Relaxed structures from a DFT study of a vacancy of O at the 180° domain wall on (100) in polar orthorhombic (Pca21) HfO2

They can include metastable forms and reference structures, such as a clean host or a free molecule. Learned potentials proposed many of the starting structures, and made any amorphous part.

The defect with the wall at one place (Hf64O127, charge +2), relaxed in r2SCAN+rVV10:
191
Lattice="5.0433 5.0175 0 -5.0433 5.0175 0 0.0001 -0.3324 41.897" pbc="T T T"
O -1.257 3.906 0.108
O 3.787 3.906 0.108
O -3.82 6.091 0.487
O 1.224 6.091 0.487
Hf -0.197 2.421 1.152
Hf -0.197 7.438 1.152
Hf -2.679 4.737 1.488
Hf 2.365 4.737 1.488
O -1.014 5.824 2.084
O 4.03 5.824 2.084
O 1.087 3.368 2.491
O 1.087 8.386 2.49
O -1.445 3.396 2.723
O -1.445 8.414 2.723
O -3.47 5.747 3.193
O 1.573 5.748 3.193
Hf -0.192 4.745 3.768
Hf -0.192 9.763 3.768
Hf 2.338 2.382 4.098
Hf 2.338 7.399 4.098
O -0.917 1.39 4.653
O -0.917 6.408 4.653
O 1.072 3.745 5.129
O 1.072 8.762 5.129
O -1.448 3.748 5.338
O 3.596 3.748 5.338
O -3.425 6.402 5.838
O 1.618 6.402 5.838
Hf -0.194 2.375 6.382
Hf -0.194 7.392 6.382
Hf -2.714 4.714 6.711
Hf 2.329 4.714 6.711
O -0.901 5.699 7.257
O 4.142 5.699 7.257
O 1.075 3.339 7.761
O 1.074 8.357 7.761
O -1.451 3.336 7.959
O -1.451 8.354 7.96
O -3.429 5.689 8.467
O 1.614 5.69 8.467
Hf -0.193 4.694 8.992
Hf -0.193 9.712 8.992
Hf 2.323 2.36 9.324
Hf 2.322 7.378 9.324
O -0.921 1.348 9.885
O -0.921 6.366 9.886
O 1.059 3.706 10.383
O 1.058 8.723 10.384
O -1.458 3.707 10.595
O 3.586 3.707 10.595
O -3.448 6.361 11.07
O 1.595 6.361 11.07
Hf -0.204 2.319 11.607
Hf -0.204 7.336 11.607
Hf -2.739 4.682 11.937
Hf 2.305 4.683 11.937
O -0.971 5.686 12.543
O 4.073 5.686 12.543
O 1.058 3.313 12.993
O 1.058 8.331 12.995
O -1.461 3.289 13.229
O -1.461 8.308 13.231
O -3.561 5.724 13.641
O 1.481 5.725 13.64
Hf -0.183 4.642 14.221
Hf -0.183 9.661 14.223
Hf 2.305 2.313 14.549
Hf 2.305 7.331 14.548
O -1.336 5.963 15.261
O 3.705 5.963 15.258
O -3.828 3.761 15.611
O 1.216 3.762 15.607
O -1.285 3.491 15.843
O -1.285 8.51 15.848
O 1.283 1.306 16.232
O 1.281 6.323 16.233
Hf -2.374 4.95 16.829
Hf 2.667 4.951 16.829
Hf 0.103 2.624 17.157
Hf 0.102 7.639 17.16
O -1.539 1.516 17.848
O -1.538 6.531 17.852
O -3.652 3.957 18.232
O 1.391 3.957 18.222
O 3.912 3.946 18.465
O -1.129 3.954 18.455
O 0.894 1.572 18.947
O 0.896 6.597 18.952
Hf -2.373 2.564 19.44
Hf 2.662 2.566 19.441
Hf -4.907 4.921 19.774
Hf 0.134 4.934 19.776
O -1.661 5.928 20.425
O 3.385 5.915 20.41
O 1.39 3.563 20.849
O -3.651 3.546 20.886
O -1.13 3.53 21.041
O -1.123 8.545 21.089
O 0.852 0.864 21.596
O 0.829 5.897 21.636
Hf -2.391 4.898 22.047
Hf 2.656 4.903 22.065
Hf 0.13 2.549 22.358
Hf 0.129 7.603 22.428
O -1.666 1.543 23.016
O -1.659 6.56 23.078
O -3.659 3.929 23.543
O 1.391 3.881 23.455
O -1.161 3.902 23.599
O 3.899 3.929 23.711
O 0.829 1.615 24.251
O 0.866 6.575 24.329
Hf -2.367 2.519 24.711
Hf 2.651 2.574 24.719
Hf 0.057 4.833 24.858
Hf -4.895 4.896 25.04
O 3.356 5.889 25.666
O -1.508 5.951 25.677
O -3.637 3.464 26.191
O -1.093 3.525 26.227
O 1.384 3.893 26.154
O -1.115 8.557 26.31
O 0.973 0.908 26.76
Hf -2.304 4.894 27.343
Hf 2.816 4.866 27.441
Hf 0.216 2.574 27.657
Hf 0.154 7.723 27.754
O -1.542 1.577 28.178
O -1.57 6.585 28.212
O 1.514 3.868 28.711
O -3.568 3.941 28.773
O -1.032 3.921 28.848
O 4.028 3.923 28.895
O 1.031 6.399 29.046
O 0.908 1.56 29.398
Hf -2.26 2.542 29.956
Hf 2.72 2.493 30.005
Hf 0.243 4.849 30.29
Hf -4.793 4.904 30.364
O -1.574 5.828 30.779
O 3.443 5.842 30.772
O -3.557 3.454 31.31
O 1.477 3.487 31.332
O -1.018 3.482 31.459
O -1.036 8.515 31.486
O 0.946 5.886 31.911
O 0.968 0.834 32.015
Hf -2.274 4.822 32.598
Hf 2.745 4.844 32.588
Hf 0.227 2.509 32.945
Hf 0.222 7.527 32.929
O -1.593 1.524 33.388
O -1.592 6.529 33.393
O -3.562 3.879 33.929
O 1.477 3.889 33.929
O -1.041 3.859 34.105
O 3.999 3.86 34.106
O 0.924 1.511 34.62
O 0.933 6.509 34.59
Hf -2.301 2.49 35.21
Hf 2.746 2.494 35.21
Hf -4.824 4.829 35.541
Hf 0.222 4.83 35.546
O -1.595 5.813 36.022
O 3.444 5.81 36.021
O -3.572 3.444 36.542
O 1.475 3.447 36.546
O -1.045 3.463 36.742
O -1.044 8.481 36.744
O 0.943 0.798 37.213
O 0.947 5.822 37.207
Hf -2.314 4.816 37.825
Hf 2.731 4.815 37.827
Hf 0.215 2.451 38.159
Hf 0.215 7.47 38.16
O -1.555 1.462 38.667
O -1.556 6.479 38.667
O -3.578 3.814 39.158
O 1.465 3.815 39.158
O -1.065 3.832 39.385
O 3.979 3.832 39.386
O 1.039 1.375 39.778
O 1.04 6.392 39.777
Hf -2.347 2.474 40.434
Hf 2.696 2.474 40.435
Hf -4.826 4.787 40.775
Hf 0.217 4.786 40.774
O -1.197 1.12 41.375
O -1.197 6.138 41.375
O 1.283 3.298 41.771
O 1.283 8.315 41.771

The defect with the wall at one place (Hf64O127, charge +2), relaxed in r2SCAN+rVV10:
191
Lattice="5.0433 5.0175 0 -5.0433 5.0175 0 0.0001 -0.3324 41.897" pbc="T T T"
O -1.255 3.891 0.122
O 3.788 3.89 0.123
O -3.817 6.082 0.496
O 1.226 6.082 0.496
Hf -0.164 2.435 1.125
Hf -0.164 7.453 1.125
Hf -2.645 4.763 1.451
Hf 2.398 4.763 1.452
O -0.997 5.864 2.114
O 4.046 5.864 2.114
O 1.114 3.423 2.5
O 1.114 8.441 2.498
O -1.408 3.437 2.735
O -1.408 8.455 2.737
O -3.435 5.807 3.211
O 1.609 5.807 3.211
Hf -0.161 4.816 3.735
Hf -0.161 9.834 3.735
Hf 2.371 2.45 4.067
Hf 2.371 7.467 4.066
O -0.874 1.467 4.678
O -0.874 6.485 4.676
O 1.117 3.83 5.143
O 1.117 8.846 5.138
O -1.408 3.846 5.341
O 3.636 3.845 5.345
O -3.381 6.504 5.867
O 1.663 6.504 5.868
Hf -0.147 2.484 6.348
Hf -0.145 7.501 6.348
Hf -2.666 4.813 6.681
Hf 2.378 4.815 6.683
O -0.855 0.803 7.278
O -0.855 5.818 7.275
O 1.116 3.471 7.785
O 1.117 8.49 7.775
O -1.402 3.448 7.957
O -1.4 8.475 7.965
O -3.359 5.823 8.504
O 1.683 5.815 8.508
Hf -0.147 4.846 8.958
Hf 4.902 4.844 8.958
Hf 2.375 2.517 9.299
Hf 2.376 7.522 9.3
O -0.839 1.512 9.909
O -0.84 6.543 9.895
O -3.922 3.869 10.387
O 1.118 3.885 10.425
O -1.401 3.897 10.551
O 3.636 3.899 10.599
O -3.363 6.571 11.129
O 1.703 6.555 11.167
Hf -0.137 2.521 11.561
Hf -0.141 7.534 11.579
Hf 2.381 4.835 11.95
Hf -2.663 4.871 11.879
O -0.852 5.87 12.523
O -0.86 0.854 12.586
O 1.119 8.552 12.979
O -1.371 3.516 13.111
O 1.125 3.486 13.068
O -1.388 8.507 13.224
O -3.351 5.798 13.773
O 1.654 5.856 13.85
Hf 4.907 4.843 14.233
Hf -0.162 4.898 14.227
Hf -2.586 2.585 14.375
Hf 2.365 2.523 14.557
O -1.013 1.47 15.189
O -0.84 6.548 15.179
O -1.435 3.893 15.742
O 1.109 3.957 15.711
O 1.132 8.541 15.673
O 3.63 3.879 15.826
O 1.545 1.493 16.279
Hf -0.223 2.523 16.86
Hf -0.301 7.571 16.956
Hf -2.742 4.843 17.173
Hf 2.361 4.711 17.272
O -0.958 0.834 17.728
O -0.984 5.841 17.695
O 1.003 8.566 18.228
O 1.042 3.474 18.29
O -1.493 3.498 18.367
O 3.533 3.495 18.414
O 1.485 6.034 18.564
O -3.436 5.856 18.913
Hf -0.264 4.876 19.474
Hf 4.842 4.925 19.522
Hf 2.275 7.583 19.807
Hf 2.268 2.51 19.881
O -0.956 1.585 20.3
O -0.93 6.588 20.294
O -4 3.929 20.846
O 1.034 3.962 20.825
O -1.505 3.931 20.982
O 3.558 3.916 21.011
O 1.565 6.544 21.423
O 1.542 1.56 21.526
Hf -0.249 2.597 22.12
Hf -0.223 7.591 22.11
Hf 2.297 4.905 22.444
Hf -2.752 4.905 22.46
O -0.945 0.898 22.922
O -0.944 5.903 22.917
O 1.038 3.543 23.443
O 1.042 8.552 23.443
O -1.482 3.566 23.639
O 3.564 3.565 23.642
O -3.468 5.921 24.114
O 1.565 5.941 24.083
Hf -0.218 4.945 24.732
Hf 4.82 4.94 24.732
Hf -2.749 2.572 25.069
Hf 2.296 2.572 25.064
O -0.976 1.588 25.57
O -0.973 6.609 25.569
O 1.055 3.961 26.048
O -3.991 3.959 26.051
O -1.467 3.97 26.282
O 3.576 3.969 26.285
O 1.466 1.528 26.672
O 1.464 6.539 26.664
Hf -0.175 2.64 27.347
Hf -0.175 7.656 27.348
Hf -2.736 4.962 27.678
Hf 2.309 4.96 27.679
O -1.344 1.314 28.279
O -1.344 6.33 28.281
O 1.224 3.498 28.666
O 1.225 8.515 28.666
O -1.275 3.772 28.905
O 3.768 3.772 28.906
O -3.757 5.967 29.263
O 1.286 5.969 29.262
Hf -2.355 2.316 29.96
Hf -2.356 7.333 29.961
Hf 0.134 4.643 30.288
Hf 0.134 9.66 30.288
O -1.523 5.734 30.876
O 3.52 5.733 30.875
O 1.416 3.294 31.284
O 1.417 8.311 31.284
O -1.101 3.318 31.523
O -1.102 8.336 31.524
O -4.111 5.688 31.971
O 0.932 5.688 31.971
Hf -2.343 4.69 32.573
Hf 2.7 4.69 32.573
Hf 0.17 2.322 32.901
Hf 0.17 7.34 32.901
O -1.621 6.36 33.449
O 3.422 6.36 33.448
O -3.616 3.708 33.917
O 1.427 3.708 33.917
O -1.089 3.708 34.137
O 3.954 3.708 34.138
O 0.903 1.349 34.621
O 0.904 6.366 34.621
Hf -2.347 2.362 35.189
Hf -2.347 7.38 35.189
Hf -4.867 4.694 35.514
Hf 0.176 4.694 35.514
O -1.615 5.706 36.059
O 3.428 5.706 36.059
O -3.606 3.347 36.55
O 1.438 3.347 36.55
O -1.087 3.35 36.771
O -1.087 8.368 36.771
O 0.913 0.699 37.231
O 0.913 5.716 37.231
Hf -2.339 4.736 37.801
Hf 2.704 4.736 37.801
Hf 0.195 2.367 38.129
Hf 0.195 7.385 38.129
O -1.569 1.368 38.71
O -1.569 6.385 38.71
O -3.601 3.738 39.162
O 1.442 3.737 39.162
O -1.082 3.761 39.406
O 3.961 3.761 39.406
O 1.027 1.321 39.801
O 1.027 6.338 39.801
Hf -2.36 2.412 40.415
Hf 2.683 2.412 40.415
Hf -4.846 4.742 40.74
Hf 0.197 4.742 40.74
O -1.197 1.093 41.422
O -1.197 6.11 41.422
O 1.287 3.291 41.778
O 1.287 8.308 41.778

The defect with the wall at one place (Hf64O127, charge +2), relaxed in r2SCAN+rVV10:
191
Lattice="5.0433 5.0175 0 -5.0433 5.0175 0 0.0001 -0.3324 41.897" pbc="T T T"
O -1.271 3.9 0.115
O 3.773 3.9 0.115
O -3.833 6.083 0.499
O 1.21 6.083 0.499
Hf -0.206 2.414 1.137
Hf -0.206 7.432 1.137
Hf -2.687 4.73 1.474
Hf 2.357 4.73 1.474
O -1.025 5.822 2.098
O 4.018 5.821 2.098
O 1.079 3.365 2.496
O 1.078 8.382 2.496
O -1.453 3.39 2.729
O -1.453 8.407 2.729
O -3.477 5.741 3.206
O 1.566 5.741 3.206
Hf -0.2 4.743 3.752
Hf -0.2 9.761 3.752
Hf 2.331 2.379 4.083
Hf 2.33 7.396 4.083
O -0.926 1.383 4.666
O -0.926 6.4 4.666
O 1.065 3.737 5.135
O 1.065 8.755 5.135
O -1.454 3.746 5.344
O 3.589 3.746 5.345
O -3.43 6.399 5.851
O 1.613 6.399 5.851
Hf -0.199 2.37 6.367
Hf -0.199 7.387 6.368
Hf -2.721 4.708 6.697
Hf 2.323 4.708 6.698
O -0.908 5.697 7.269
O 4.137 5.696 7.269
O 1.068 3.337 7.768
O 1.068 8.355 7.769
O -1.456 3.327 7.965
O -1.456 8.346 7.967
O -3.432 5.682 8.481
O 1.611 5.683 8.481
Hf -0.198 4.691 8.977
Hf -0.197 9.709 8.978
Hf 2.317 2.357 9.313
Hf 2.316 7.375 9.311
O -0.929 1.34 9.899
O -0.924 6.359 9.9
O 1.054 3.7 10.391
O 1.052 8.716 10.394
O -1.462 3.708 10.598
O 3.581 3.705 10.605
O -3.45 6.357 11.085
O 1.595 6.361 11.089
Hf -0.208 2.315 11.592
Hf -0.207 7.332 11.596
Hf -2.744 4.673 11.926
Hf 2.303 4.678 11.928
O -0.977 5.688 12.565
O 4.077 5.683 12.562
O 1.057 3.308 12.996
O 1.054 8.326 13.011
O -1.467 3.277 13.226
O -1.458 8.307 13.243
O -3.549 5.711 13.664
O 1.488 5.713 13.668
Hf -0.188 4.631 14.207
Hf -0.183 9.661 14.217
Hf 2.316 2.309 14.535
Hf 2.302 7.328 14.545
O -1.313 5.965 15.3
O 3.722 5.966 15.29
O -3.83 3.757 15.633
O 1.215 3.752 15.594
O -1.291 3.478 15.822
O -1.283 8.497 15.875
O 1.309 1.303 16.239
O 1.295 6.338 16.289
Hf -2.379 4.936 16.806
Hf 2.666 4.942 16.835
Hf 0.094 2.585 17.114
Hf 0.091 7.647 17.187
O -1.497 1.459 17.896
O -1.515 6.485 17.952
O 1.367 3.934 18.182
O -3.689 3.99 18.26
O -1.18 3.906 18.374
O 3.879 3.923 18.501
O 0.907 1.629 18.98
O 0.928 6.589 19.034
Hf -2.373 2.551 19.474
Hf 2.657 2.595 19.506
Hf 0.033 4.898 19.602
Hf -4.93 4.967 19.788
O -1.417 6.049 20.525
O 3.364 5.958 20.472
O -3.674 3.514 20.923
O 1.359 3.962 20.902
O -1.12 3.576 20.99
O -1.149 8.629 21.095
O 1.002 0.985 21.488
Hf -2.317 4.934 22.114
Hf 2.78 4.922 22.228
Hf 0.2 2.617 22.413
Hf 0.116 7.753 22.501
O -1.533 1.616 22.959
O -1.593 6.62 23.007
O 1.491 3.887 23.479
O -3.593 3.965 23.519
O -1.052 3.965 23.613
O 4.004 3.958 23.665
O 1.034 6.409 23.763
O 0.896 1.586 24.153
Hf -2.275 2.581 24.717
Hf 2.701 2.526 24.776
Hf -4.813 4.94 25.122
Hf 0.228 4.889 25.052
O 3.424 5.878 25.535
O -1.583 5.864 25.551
O -3.575 3.495 26.067
O 1.456 3.529 26.099
O -1.033 3.516 26.217
O -1.054 8.553 26.254
O 0.933 5.931 26.668
O 0.952 0.873 26.776
Hf -2.288 4.86 27.36
Hf 2.731 4.882 27.352
Hf 0.213 2.548 27.708
Hf 0.206 7.567 27.692
O -1.611 1.567 28.148
O -1.61 6.57 28.154
O -3.574 3.916 28.694
O 1.465 3.926 28.697
O -1.051 3.901 28.861
O 3.988 3.902 28.866
O 0.902 1.55 29.391
O 0.911 6.549 29.36
Hf -2.312 2.526 29.968
Hf 2.734 2.53 29.97
Hf -4.839 4.868 30.309
Hf 0.208 4.869 30.314
O -1.623 5.838 30.774
O 3.416 5.835 30.773
O -3.584 3.474 31.31
O 1.462 3.477 31.316
O -1.056 3.489 31.485
O -1.055 8.507 31.489
O 0.903 0.817 32.009
O 0.907 5.841 32.003
Hf -2.322 4.835 32.582
Hf 2.723 4.835 32.584
Hf 0.197 2.502 32.922
Hf 0.196 7.521 32.923
O -1.625 1.518 33.399
O -1.625 6.534 33.399
O -3.587 3.87 33.934
O 1.456 3.871 33.934
O -1.069 3.858 34.116
O 3.974 3.858 34.117
O 0.898 1.503 34.626
O 0.898 6.519 34.624
Hf -2.325 2.488 35.198
Hf 2.718 2.488 35.199
Hf -4.846 4.824 35.53
Hf 0.197 4.824 35.53
O -1.62 5.809 36.034
O 3.424 5.81 36.034
O -3.591 3.445 36.55
O 1.452 3.445 36.55
O -1.067 3.457 36.753
O -1.067 8.474 36.753
O 0.921 0.792 37.225
O 0.921 5.81 37.225
Hf -2.333 4.814 37.813
Hf 2.71 4.814 37.813
Hf 0.198 2.451 38.145
Hf 0.198 7.468 38.145
O -1.57 1.455 38.681
O -1.57 6.472 38.681
O -3.593 3.806 39.163
O 1.45 3.806 39.163
O -1.081 3.829 39.394
O 3.963 3.829 39.394
O 1.023 1.372 39.791
O 1.023 6.39 39.791
Hf -2.36 2.465 40.422
Hf 2.684 2.465 40.422
Hf -4.84 4.78 40.759
Hf 0.204 4.78 40.76
O -1.212 1.112 41.389
O -1.212 6.129 41.389
O 1.269 3.294 41.776
O 1.269 8.312 41.776

The defect with the wall at one place (Hf64O127, charge +2), relaxed in r2SCAN+rVV10:
191
Lattice="5.0433 5.0175 0 -5.0433 5.0175 0 0.0001 -0.3324 41.897" pbc="T T T"
O -1.271 3.882 0.117
O 3.772 3.882 0.117
O -3.83 6.07 0.489
O 1.214 6.07 0.489
Hf -0.188 2.413 1.139
Hf -0.188 7.431 1.139
Hf -2.667 4.736 1.471
Hf 2.376 4.736 1.471
O -1.005 5.824 2.105
O 4.038 5.824 2.105
O 1.103 3.374 2.494
O 1.103 8.392 2.494
O -1.425 3.398 2.732
O -1.425 8.416 2.733
O -3.448 5.757 3.206
O 1.595 5.757 3.206
Hf -0.167 4.754 3.755
Hf -0.166 9.772 3.755
Hf 2.371 2.389 4.087
Hf 2.371 7.407 4.087
O -0.879 1.402 4.674
O -0.879 6.42 4.673
O 1.115 3.759 5.138
O 1.115 8.776 5.137
O -1.405 3.767 5.346
O 3.638 3.767 5.348
O -3.376 6.422 5.862
O 1.667 6.422 5.863
Hf -0.141 2.4 6.372
Hf -0.141 7.418 6.373
Hf -2.657 4.735 6.705
Hf 2.386 4.735 6.706
O -0.838 5.723 7.276
O 4.205 5.724 7.277
O 1.135 3.369 7.781
O 1.135 8.388 7.778
O -1.387 3.36 7.966
O -1.387 8.379 7.969
O -3.346 5.717 8.501
O 1.696 5.716 8.501
Hf -0.122 4.731 8.984
Hf -0.122 9.75 8.984
Hf 2.401 2.396 9.326
Hf 2.402 7.413 9.323
O -0.818 1.403 9.9
O -0.818 6.421 9.897
O 1.146 3.755 10.416
O 1.146 8.77 10.406
O -1.372 3.765 10.586
O 3.671 3.763 10.596
O -3.328 6.425 11.131
O 1.717 6.423 11.132
Hf -0.11 2.385 11.6
Hf -0.107 7.401 11.598
Hf -2.63 4.721 11.937
Hf 2.412 4.72 11.945
O -0.804 5.711 12.527
O 4.24 5.711 12.53
O 1.16 3.353 13.05
O 1.161 8.377 13.025
O -1.36 3.336 13.205
O -1.358 8.365 13.228
O -3.314 5.706 13.76
O 1.721 5.696 13.761
Hf -0.102 4.721 14.214
Hf -0.089 9.731 14.215
Hf 2.422 7.397 14.55
Hf 2.428 2.391 14.565
O -0.81 1.36 15.18
O -0.8 6.403 15.168
O 1.168 8.737 15.63
O 1.172 3.754 15.692
O -1.344 3.759 15.802
O 3.7 3.754 15.892
O -3.343 6.412 16.365
O 1.76 6.407 16.408
Hf -0.092 2.37 16.809
Hf -0.076 7.381 16.862
Hf -2.624 4.722 17.131
Hf 2.435 4.69 17.223
O -0.858 5.754 17.833
O -0.829 0.762 17.949
O 1.162 8.426 18.224
O 1.194 3.29 18.325
O -1.322 3.354 18.35
O -1.321 8.37 18.54
O -3.245 5.641 18.998
O 1.548 5.729 18.969
Hf -0.112 4.679 19.456
Hf 2.53 7.347 19.592
Hf -0.013 9.746 19.583
Hf 2.477 2.356 19.809
O 3.612 5.937 20.562
O -0.915 6.118 20.711
O 1.277 3.752 20.926
O 1.245 8.258 20.888
O -1.255 3.547 20.956
O -1.243 8.599 21.095
O 1.154 1.054 21.32
Hf -2.441 4.788 22.125
Hf 2.679 4.797 22.241
Hf 0.071 2.486 22.372
Hf -0.077 7.486 22.404
O -1.686 1.514 22.948
O -1.786 6.481 23.023
O -3.73 3.838 23.428
O 1.355 3.774 23.47
O -1.173 3.846 23.602
O 3.871 3.791 23.639
O 0.886 6.301 23.79
O 0.747 1.451 24.084
Hf -2.419 2.471 24.698
Hf 2.559 2.416 24.772
Hf 0.099 4.776 25.045
Hf -4.951 4.81 25.075
O -1.706 5.758 25.539
O 3.294 5.764 25.502
O 1.332 8.414 26.032
O 1.322 3.419 26.09
O -1.171 3.406 26.208
O -1.185 8.447 26.239
O 0.827 0.776 26.726
O 0.815 5.825 26.663
Hf -2.412 4.767 27.339
Hf 2.614 4.787 27.337
Hf 0.096 2.447 27.69
Hf 0.088 7.467 27.675
O -1.724 6.473 28.139
O 3.322 6.483 28.132
O -3.688 3.82 28.671
O 1.355 3.83 28.683
O -1.161 3.808 28.848
O 3.88 3.808 28.854
O 0.807 6.462 29.346
O 0.803 1.454 29.366
Hf -2.416 2.441 29.954
Hf 2.631 2.444 29.957
Hf -4.938 4.779 30.296
Hf 0.109 4.78 30.299
O -1.716 5.757 30.761
O 3.324 5.756 30.758
O 1.371 3.398 31.304
O 1.369 8.415 31.298
O -1.148 3.409 31.476
O -1.147 8.428 31.48
O 0.816 0.741 31.992
O 0.819 5.764 31.988
Hf -2.404 4.767 32.571
Hf 2.641 4.767 32.573
Hf 0.12 2.431 32.912
Hf 0.119 7.449 32.913
O -1.699 1.447 33.388
O -1.699 6.464 33.389
O -3.659 3.803 33.924
O 1.384 3.804 33.925
O -1.137 3.793 34.11
O 3.906 3.793 34.111
O 0.835 1.44 34.613
O 0.835 6.456 34.612
Hf -2.389 2.429 35.19
Hf 2.654 2.428 35.191
Hf -4.905 4.764 35.524
Hf 0.138 4.763 35.524
O -1.67 5.758 36.027
O 3.373 5.758 36.027
O -3.641 3.395 36.544
O 1.402 3.395 36.545
O -1.118 3.405 36.752
O -1.118 8.423 36.753
O 0.876 0.744 37.216
O 0.876 5.762 37.215
Hf -2.374 4.774 37.809
Hf 2.669 4.774 37.809
Hf 0.163 2.409 38.142
Hf 0.163 7.426 38.141
O -1.599 1.407 38.683
O -1.599 6.425 38.683
O -3.622 3.765 39.159
O 1.421 3.765 39.159
O -1.106 3.789 39.397
O 3.937 3.789 39.397
O 1.003 1.338 39.784
O 1.003 6.356 39.784
Hf -2.38 2.428 40.425
Hf 2.664 2.428 40.425
Hf -4.859 4.751 40.757
Hf 0.185 4.751 40.757
O -1.216 1.094 41.4
O -1.216 6.112 41.4
O 1.268 3.281 41.774
O 1.268 8.299 41.774

The defect with the wall at one place (Hf64O127, charge +2), relaxed in r2SCAN+rVV10:
191
Lattice="5.0433 5.0175 0 -5.0433 5.0175 0 0.0001 -0.3324 41.897" pbc="T T T"
O -1.277 3.885 0.12
O 3.766 3.885 0.12
O -3.833 6.08 0.479
O 1.21 6.08 0.479
Hf -0.18 2.432 1.144
Hf -0.18 7.45 1.144
Hf -2.66 4.763 1.471
Hf 2.383 4.763 1.471
O -0.999 5.849 2.108
O 4.044 5.849 2.108
O 1.113 3.406 2.491
O 1.113 8.423 2.491
O -1.412 3.43 2.736
O -1.412 8.447 2.736
O -3.437 5.795 3.202
O 1.606 5.795 3.202
Hf -0.152 4.79 3.76
Hf -0.152 9.807 3.76
Hf 2.389 2.424 4.091
Hf 2.389 7.441 4.091
O -0.858 1.444 4.677
O -0.858 6.461 4.677
O 1.139 3.803 5.136
O 1.139 8.82 5.136
O -1.383 3.811 5.35
O 3.661 3.811 5.351
O -3.355 6.467 5.865
O 1.689 6.467 5.865
Hf -0.113 2.454 6.378
Hf -0.113 7.472 6.378
Hf -2.625 4.788 6.712
Hf 2.419 4.788 6.713
O -0.808 0.763 7.281
O -0.808 5.78 7.281
O 1.168 3.429 7.783
O 1.168 8.448 7.781
O -1.351 3.422 7.971
O -1.351 8.44 7.973
O -3.309 5.782 8.505
O 1.734 5.781 8.506
Hf -0.084 4.798 8.991
Hf -0.084 9.816 8.992
Hf 2.442 2.46 9.333
Hf 2.442 7.477 9.331
O -0.773 1.476 9.905
O -0.772 6.494 9.904
O -3.85 3.828 10.412
O 1.193 3.83 10.417
O -1.327 3.839 10.591
O 3.716 3.837 10.598
O -3.28 6.502 11.139
O 1.764 6.501 11.141
Hf -0.059 2.47 11.607
Hf -0.056 7.485 11.607
Hf -2.576 4.802 11.948
Hf 2.467 4.802 11.951
O -0.748 0.778 12.531
O -0.748 5.795 12.533
O 1.216 8.463 13.037
O 1.215 3.445 13.051
O -1.305 3.427 13.213
O -1.3 8.455 13.227
O -3.252 5.796 13.768
O 1.791 5.788 13.779
Hf -0.038 4.816 14.227
Hf -0.031 9.831 14.221
Hf -2.553 2.473 14.566
Hf 2.488 2.488 14.57
O -0.728 1.478 15.17
O -0.723 6.51 15.172
O -3.805 3.831 15.645
O 1.24 3.856 15.692
O -1.273 3.859 15.809
O 3.756 3.861 15.878
O -3.247 6.532 16.378
O 1.835 6.518 16.458
Hf -0.014 2.48 16.827
Hf -0.01 7.509 16.864
Hf -2.536 4.831 17.133
Hf 2.522 4.798 17.235
O -0.707 5.844 17.818
O -0.719 0.805 17.851
O 1.257 8.524 18.238
O 1.26 3.444 18.335
O -1.246 3.473 18.372
O -1.243 8.468 18.54
O -3.16 5.772 18.969
O 1.763 5.792 19.181
Hf -0.052 4.839 19.49
Hf -4.992 4.862 19.553
Hf -2.463 2.525 19.652
Hf 2.504 2.482 19.821
O -0.87 1.468 20.401
O -0.747 6.436 20.6
O 1.212 8.439 20.916
O 1.192 3.788 20.968
O -1.327 3.867 21.004
O 3.734 3.892 21.128
O -3.651 6.213 21.335
Hf -0.074 2.387 22.198
Hf -2.615 4.765 22.285
Hf -0.186 7.515 22.33
Hf 2.401 4.742 22.435
O 3.195 6.523 22.769
O -1.727 6.408 23.061
O 1.21 3.581 23.535
O -3.855 3.677 23.496
O -1.277 3.717 23.638
O 0.871 6.109 23.628
O 3.724 3.731 23.669
O 0.698 1.233 23.938
Hf -2.507 2.378 24.683
Hf 2.457 2.299 24.77
Hf 0.004 4.672 25.021
Hf 0.011 9.721 25.072
O 3.213 5.671 25.443
O -1.798 5.645 25.531
O 1.265 8.319 26.042
O 1.239 3.331 26.09
O -1.246 3.31 26.211
O -1.27 8.349 26.239
O 0.743 5.752 26.618
O 0.757 0.708 26.689
Hf -2.481 4.679 27.336
Hf 2.534 4.703 27.32
Hf 0.027 2.368 27.684
Hf 0.019 7.383 27.669
O -1.788 6.385 28.131
O 3.252 6.396 28.111
O -3.76 3.746 28.666
O 1.287 3.761 28.673
O -1.227 3.725 28.846
O 3.812 3.73 28.846
O 0.749 6.383 29.33
O 0.745 1.378 29.352
Hf -2.481 2.369 29.948
Hf 2.569 2.375 29.95
Hf 0.048 4.709 30.297
Hf 0.045 9.725 30.29
O 3.269 5.692 30.748
O -1.769 5.694 30.754
O 1.315 3.335 31.297
O 1.314 8.351 31.291
O -1.206 3.347 31.473
O -1.204 8.366 31.475
O 0.761 0.682 31.981
O 0.766 5.705 31.977
Hf -2.454 4.714 32.568
Hf 2.591 4.713 32.569
Hf 0.071 2.375 32.908
Hf 0.071 7.394 32.91
O -1.746 6.411 33.384
O 3.297 6.411 33.383
O -3.706 3.754 33.918
O 1.337 3.755 33.918
O -1.181 3.744 34.107
O 3.862 3.744 34.108
O 0.796 1.393 34.605
O 0.796 6.409 34.604
Hf -2.431 2.389 35.189
Hf 2.611 2.388 35.19
Hf -4.945 4.722 35.524
Hf 0.098 4.721 35.524
O -1.704 5.724 36.023
O 3.339 5.724 36.023
O 1.367 3.362 36.541
O 1.367 8.38 36.541
O -1.155 3.373 36.753
O -1.154 8.391 36.754
O 0.844 0.715 37.21
O 0.844 5.733 37.209
Hf -2.404 4.751 37.811
Hf 2.639 4.751 37.811
Hf 0.137 2.384 38.143
Hf 0.137 7.402 38.143
O -1.622 1.381 38.685
O -1.622 6.399 38.685
O -3.648 3.746 39.155
O 1.396 3.746 39.155
O -1.128 3.769 39.4
O 3.915 3.768 39.4
O 0.986 1.323 39.778
O 0.986 6.341 39.778
Hf -2.4 2.414 40.431
Hf 2.643 2.414 40.431
Hf -4.879 4.744 40.758
Hf 0.165 4.744 40.758
O -1.224 1.097 41.407
O -1.224 6.114 41.408
O 1.261 3.29 41.772
O 1.261 8.307 41.771
